Relaxed surfaces of SrNbO3 (Pm-3m)

Miller indices refer to the conventional cell with roughly a = 4.0 Å. A slab's termination, or an adsorbate's site, needn't be the most stable one. Unless it was free, the lattice is the bulk crystal's, which may come from another functional.

A (100) slab with O2 beyond the crystal's formula (Nb6O20Sr6), relaxed in r2SCAN:
32
Lattice="4.0377 0 0 0 8.0754 0 0 0 27.513" pbc="T T F"
Sr 0 0 7.898
O 2.019 1.567 7.863
O 2.019 6.508 7.863
Nb 2.019 2.039 9.627
Nb 2.019 6.037 9.627
O 0 1.972 9.846
O 2.019 4.038 9.816
O 0 6.103 9.846
O 2.019 0 10.074
Sr 0 4.038 11.633
Sr 0 0 11.716
O 2.019 2.09 11.798
O 2.019 5.986 11.798
O 2.019 0 13.757
O 0 2.015 13.757
Nb 2.019 2.036 13.757
O 2.019 4.038 13.757
Nb 2.019 6.04 13.757
O 0 6.06 13.757
O 2.019 2.09 15.715
O 2.019 5.986 15.715
Sr 0 0 15.797
Sr 0 4.038 15.88
O 2.019 0 17.439
O 0 1.972 17.667
O 2.019 4.038 17.697
O 0 6.103 17.667
Nb 2.019 2.039 17.886
Nb 2.019 6.037 17.886
Sr 0 0 19.615
O 2.019 1.567 19.65
O 2.019 6.508 19.65

A (100) slab with SrO beyond the crystal's formula (Nb3O10Sr4), relaxed in r2SCAN:
17
Lattice="4.0377 0 0 0 4.0377 0 0 0 27.513" pbc="T T F"
O 2.019 2.019 7.721
Sr 0 0 7.939
O 2.019 0 9.718
O 0 2.019 9.718
Nb 2.019 2.019 9.694
O 2.019 2.019 11.715
Sr 0 0 11.786
O 2.019 0 13.757
O 0 2.019 13.757
Nb 2.019 2.019 13.757
Sr 0 0 15.727
O 2.019 2.019 15.798
O 2.019 0 17.795
O 0 2.019 17.795
Nb 2.019 2.019 17.819
Sr 0 0 19.574
O 2.019 2.019 19.792
